Relaxed structures: Fm-3m Li2O(111) on Fm-3m Na2Te(111)

7 cells of Li2O(111) on 3 of Na2Te(111), with [2-31] along [1-21]; the film is strained by +3.6% and +3.6% in the plane and −1.5% along its normal. The learned potential PET-MAD placed the film on the substrate, for up to three pairs of terminations. DFT then relaxed up to 6 Å on each side of the interface, with the rest of the substrate held and the rest of the film rigid, and the same atoms of each slab alone.

The interface (98 Li, 30 Na, 49 O and 15 Te atoms), relaxed in r2SCAN+rVV10:
192
Lattice="0 8.8469 0 -7.6616 -4.4234 0 0 0 50.4" pbc="T T F"
Na -5.106 -2.946 6.587
Na -7.659 1.477 6.587
Na -2.552 1.477 6.587
Te -7.657 -1.472 7.456
Te -2.55 -1.472 7.456
Te -5.104 2.951 7.456
Na -7.655 -4.418 8.556
Na -5.101 0.006 8.556
Na -2.547 4.429 8.556
Na -5.112 2.946 10.618
Na -0.004 2.945 10.618
Na -2.558 7.369 10.618
Te -5.108 0 11.667
Te 0 0 11.667
Te -2.554 4.423 11.667
Na -5.108 -2.949 12.71
Na -2.554 1.475 12.71
Na 0 5.898 12.71
Na -5.108 0 14.795
Na 0 0 14.795
Na -2.554 4.423 14.795
Te -5.108 -2.949 15.838
Te -2.554 1.475 15.838
Te 0 5.898 15.838
Na -2.554 -1.475 16.88
Na -5.108 2.949 16.88
Na 0 2.949 16.88
Na -5.108 -2.949 18.965
Na -2.554 1.475 18.965
Na 0 5.898 18.965
Te -2.554 -1.474 20.008
Te -5.108 2.949 20.008
Te 0 2.949 20.008
Na -5.107 -0.007 21.034
Na -0.004 0.002 21.041
Na -2.548 4.424 21.035
Na -7.657 -1.485 23.126
Na -5.106 2.941 23.061
Na -2.549 7.366 23.098
Te -5.089 -0.067 24.144
Te -2.504 4.455 24.148
Te -0.052 0.007 24.162
Na -2.732 1.596 25.15
Na -7.458 1.545 25.15
Na -5.116 5.666 25.155
Li -4.837 0.803 26.944
Li -3.39 4.165 26.947
Li -7.006 3.731 26.958
Li -2.521 7.322 27.102
Li -5.864 -2.038 27.3
Li -1.285 1.614 27.264
Li -0.411 4.68 27.277
O -6.602 1.607 27.606
O -3.193 2.226 27.597
O -5.435 4.867 27.61
O -4.359 -0.917 27.788
O -1.074 -0.244 27.795
O -2.13 5.426 27.791
O -7.631 -1.527 27.851
Li -5.074 2.898 28.157
Li -2.921 0.359 28.349
Li -1.819 3.5 28.446
Li -3.949 6.032 28.355
Li -0.692 6.724 28.355
Li -7.236 -3.436 28.455
Li -6.18 -0.221 28.451
Li -6.529 1.693 29.638
Li -3.303 2.242 29.635
Li -5.395 4.761 29.638
Li -7.631 -1.526 29.747
Li -4.337 -0.913 29.694
Li -1.087 -0.263 29.698
Li -2.143 5.439 29.696
O -7.247 -3.429 30.343
O -6.174 -0.242 30.34
O -2.902 0.376 30.324
O -5.075 2.897 30.257
O -1.808 3.516 30.339
O -3.98 6.042 30.326
O -0.685 6.697 30.327
Li -5.792 -2.184 30.968
Li -4.723 0.996 30.959
Li -1.458 1.635 30.967
Li -6.899 3.543 30.96
Li -3.606 4.153 30.959
Li -0.316 4.818 30.968
Li -2.523 7.319 30.969
Li -7.265 -3.422 32.265
Li -6.171 -0.262 32.265
Li -2.887 0.37 32.265
Li -5.076 2.897 32.265
Li -1.793 3.529 32.265
Li -3.982 6.057 32.265
Li -0.698 6.689 32.265
O -5.806 -2.158 32.914
O -4.711 1.001 32.914
O -1.428 1.633 32.914
O -6.9 3.529 32.914
O -3.617 4.161 32.914
O -0.333 4.793 32.914
O -2.522 7.321 32.914
Li -7.63 -1.526 33.563
Li -4.346 -0.894 33.563
Li -1.063 -0.262 33.563
Li -6.535 1.633 33.563
Li -3.252 2.265 33.563
Li -5.441 4.793 33.563
Li -2.157 5.425 33.563
Li -5.806 -2.158 34.861
Li -4.711 1.001 34.861
Li -1.428 1.633 34.861
Li -6.9 3.529 34.861
Li -3.617 4.161 34.861
Li -0.333 4.793 34.861
Li -2.522 7.321 34.861
O -7.63 -1.526 35.51
O -4.346 -0.894 35.51
O -1.063 -0.262 35.51
O -6.535 1.633 35.51
O -3.252 2.265 35.51
O -5.441 4.793 35.51
O -2.157 5.425 35.51
Li -7.265 -3.422 36.158
Li -6.171 -0.262 36.158
Li -2.887 0.37 36.158
Li -5.076 2.897 36.158
Li -1.793 3.529 36.158
Li -3.982 6.057 36.158
Li -0.698 6.689 36.158
Li -7.63 -1.526 37.456
Li -4.346 -0.894 37.456
Li -1.063 -0.262 37.456
Li -6.535 1.633 37.456
Li -3.252 2.265 37.456
Li -5.441 4.793 37.456
Li -2.157 5.425 37.456
O -7.265 -3.422 38.105
O -6.171 -0.262 38.105
O -2.887 0.37 38.105
O -5.076 2.897 38.105
O -1.793 3.529 38.105
O -3.982 6.057 38.105
O -0.698 6.689 38.105
Li -5.806 -2.158 38.754
Li -4.711 1.001 38.754
Li -1.428 1.633 38.754
Li -6.9 3.529 38.754
Li -3.617 4.161 38.754
Li -0.333 4.793 38.754
Li -2.522 7.321 38.754
Li -7.264 -3.424 40.041
Li -6.169 -0.265 40.041
Li -2.886 0.367 40.041
Li -5.075 2.895 40.041
Li -1.791 3.527 40.041
Li -3.98 6.055 40.041
Li -0.697 6.687 40.041
O -5.809 -2.161 40.681
O -4.715 0.998 40.681
O -1.431 1.63 40.681
O -6.904 3.526 40.681
O -3.62 4.158 40.681
O -0.336 4.79 40.681
O -2.525 7.318 40.681
Li -7.628 -1.528 41.321
Li -4.344 -0.896 41.321
Li -1.06 -0.264 41.321
Li -6.533 1.632 41.321
Li -3.249 2.264 41.321
Li -5.439 4.791 41.321
Li -2.155 5.423 41.321
Li -5.808 -2.161 42.613
Li -4.713 0.998 42.613
Li -1.43 1.63 42.613
Li -6.902 3.526 42.613
Li -3.619 4.158 42.613
Li -0.335 4.79 42.613
Li -2.524 7.317 42.613
O -7.628 -1.527 43.259
O -4.345 -0.895 43.259
O -1.061 -0.263 43.259
O -6.534 1.632 43.259
O -3.25 2.264 43.259
O -5.439 4.792 43.259
O -2.156 5.424 43.259
Li -7.263 -3.425 43.86
Li -6.168 -0.265 43.86
Li -2.885 0.367 43.86
Li -5.074 2.894 43.86
Li -1.79 3.526 43.86
Li -3.979 6.054 43.86
Li -0.696 6.686 43.86

The strained slab of Fm-3m Li2O(111) alone (98 Li and 49 O atoms), relaxed in r2SCAN+rVV10:
147
Lattice="0 8.8469 0 -7.6616 -4.4234 0 0 0 30.24" pbc="T T F"
Li -5.806 -2.157 6.748
Li -4.711 1.003 6.748
Li -1.428 1.635 6.748
Li -6.9 3.53 6.748
Li -3.617 4.162 6.748
Li -0.333 4.794 6.748
Li -2.522 7.322 6.748
O -7.63 -1.525 7.344
O -4.346 -0.893 7.344
O -1.063 -0.261 7.344
O -6.535 1.635 7.344
O -3.252 2.266 7.344
O -5.441 4.794 7.344
O -2.157 5.426 7.344
Li -7.265 -3.421 7.997
Li -6.171 -0.261 7.997
Li -2.887 0.371 7.997
Li -5.076 2.899 7.997
Li -1.792 3.531 7.997
Li -3.982 6.058 7.997
Li -0.698 6.69 7.997
Li -7.63 -1.525 9.295
Li -4.347 -0.893 9.295
Li -1.063 -0.261 9.295
Li -6.536 1.635 9.295
Li -3.252 2.267 9.295
Li -5.441 4.794 9.295
Li -2.158 5.426 9.295
O -7.265 -3.421 9.939
O -6.171 -0.261 9.939
O -2.887 0.371 9.939
O -5.076 2.899 9.939
O -1.793 3.531 9.939
O -3.982 6.058 9.939
O -0.698 6.69 9.939
Li -5.806 -2.157 10.583
Li -4.712 1.003 10.583
Li -1.428 1.635 10.583
Li -6.901 3.531 10.583
Li -3.617 4.163 10.583
Li -0.334 4.794 10.583
Li -2.523 7.322 10.583
Li -7.266 -3.42 11.876
Li -6.171 -0.261 11.876
Li -2.888 0.371 11.876
Li -5.077 2.899 11.876
Li -1.793 3.531 11.876
Li -3.982 6.059 11.876
Li -0.699 6.69 11.876
O -5.806 -2.156 12.525
O -4.712 1.003 12.525
O -1.428 1.635 12.525
O -6.901 3.531 12.525
O -3.617 4.163 12.525
O -0.334 4.795 12.525
O -2.523 7.322 12.525
Li -7.63 -1.525 13.174
Li -4.347 -0.893 13.174
Li -1.063 -0.261 13.174
Li -6.536 1.635 13.174
Li -3.252 2.267 13.174
Li -5.441 4.795 13.174
Li -2.158 5.427 13.174
Li -5.806 -2.156 14.472
Li -4.712 1.003 14.472
Li -1.428 1.635 14.472
Li -6.901 3.531 14.472
Li -3.617 4.163 14.472
Li -0.334 4.795 14.472
Li -2.523 7.322 14.472
O -7.63 -1.525 15.121
O -4.347 -0.893 15.121
O -1.063 -0.261 15.121
O -6.536 1.635 15.121
O -3.252 2.267 15.121
O -5.441 4.795 15.121
O -2.158 5.427 15.121
Li -7.266 -3.42 15.77
Li -6.171 -0.261 15.77
Li -2.888 0.371 15.77
Li -5.077 2.899 15.77
Li -1.793 3.531 15.77
Li -3.982 6.059 15.77
Li -0.699 6.69 15.77
Li -7.63 -1.525 17.068
Li -4.347 -0.893 17.068
Li -1.063 -0.261 17.068
Li -6.536 1.635 17.068
Li -3.252 2.267 17.068
Li -5.441 4.795 17.068
Li -2.158 5.427 17.068
O -7.266 -3.42 17.717
O -6.171 -0.261 17.717
O -2.888 0.371 17.717
O -5.077 2.899 17.717
O -1.793 3.531 17.717
O -3.982 6.059 17.717
O -0.699 6.69 17.717
Li -5.806 -2.156 18.366
Li -4.712 1.003 18.366
Li -1.428 1.635 18.366
Li -6.901 3.531 18.366
Li -3.617 4.163 18.366
Li -0.334 4.795 18.366
Li -2.523 7.322 18.366
Li -7.264 -3.422 19.652
Li -6.17 -0.263 19.652
Li -2.886 0.369 19.652
Li -5.075 2.897 19.652
Li -1.792 3.529 19.652
Li -3.981 6.056 19.652
Li -0.697 6.688 19.652
O -5.809 -2.159 20.292
O -4.715 1 20.292
O -1.431 1.632 20.292
O -6.904 3.528 20.292
O -3.62 4.16 20.292
O -0.337 4.792 20.292
O -2.526 7.319 20.292
Li -7.628 -1.526 20.933
Li -4.345 -0.894 20.933
Li -1.061 -0.262 20.933
Li -6.533 1.633 20.933
Li -3.25 2.265 20.933
Li -5.439 4.793 20.933
Li -2.155 5.425 20.933
Li -5.808 -2.16 22.225
Li -4.714 1 22.225
Li -1.43 1.632 22.225
Li -6.903 3.528 22.225
Li -3.619 4.16 22.225
Li -0.336 4.792 22.225
Li -2.525 7.319 22.225
O -7.629 -1.525 22.871
O -4.345 -0.894 22.871
O -1.062 -0.262 22.871
O -6.534 1.634 22.871
O -3.251 2.266 22.871
O -5.44 4.794 22.871
O -2.156 5.426 22.871
Li -7.263 -3.423 23.472
Li -6.169 -0.263 23.472
Li -2.885 0.368 23.472
Li -5.074 2.896 23.472
Li -1.791 3.528 23.472
Li -3.98 6.056 23.472
Li -0.696 6.688 23.472
